Relaxed point defects in AgAuSe4 (P21/m)

Each is one defect in a periodic cell, named by the atoms that it adds and removes. Nearby atoms may have rearranged, and its site needn't be the most stable one. Unless it was free, the lattice is the bulk crystal's, which may come from another functional.

One Se vacancy (Ag8Au8Se31), relaxed in r2SCAN+rVV10:
47
Lattice="-0.5351 7.6824 8.4396 -8.6233 -7.6824 -0.0078 -18.3168 -15.3648 16.8635" pbc="T T T"
Au -8.536 -7.58 0.118
Se -8.304 -6.982 2.549
Ag -6.824 -5.762 5.542
Se -6.397 -1.931 5.521
Ag -2.574 1.921 5.485
Se -13.581 -11.486 5.93
Se -4.919 -0.071 5.947
Se -9.256 -7.738 6.013
Se -9.256 -3.786 6.013
Se -16.298 -13.444 8.037
Se -11.892 -5.762 7.988
Au -13.474 -11.52 8.442
Au -13.412 -7.685 8.437
Au -4.789 3.844 8.445
Au -9.138 -3.802 8.504
Se -6.355 -1.889 8.877
Se -1.958 5.856 9.02
Se -13.324 -7.602 10.93
Se -4.701 3.761 10.938
Se -9.012 -3.857 10.993
Se -16.189 -13.444 11.378
Ag -15.602 -9.641 11.376
Se -11.845 -5.762 11.369
Ag -11.405 -1.928 11.462
Ag -16.03 -13.444 13.938
Se -15.556 -9.592 13.953
Ag -11.671 -5.762 13.959
Se -11.212 -1.942 14.032
Se -22.701 -19.135 14.371
Se -14.116 -7.72 14.37
Se -18.362 -15.426 14.488
Se -18.362 -11.462 14.488
Se -25.263 -21.127 16.442
Se -21.112 -13.444 16.43
Au -22.632 -15.368 16.874
Au -18.297 -7.722 16.936
Au -18.229 -11.626 16.989
Se -15.513 -9.634 17.309
Se -19.74 -9.698 17.444
Se -26.621 -19.907 19.412
Se -22.478 -15.31 19.369
Se -18.171 -7.666 19.425
Se -13.855 -3.896 19.377
Ag -24.761 -17.247 19.808
Se -21.008 -13.444 19.758
Ag -20.563 -9.596 19.894
Se -20.37 -9.582 22.464
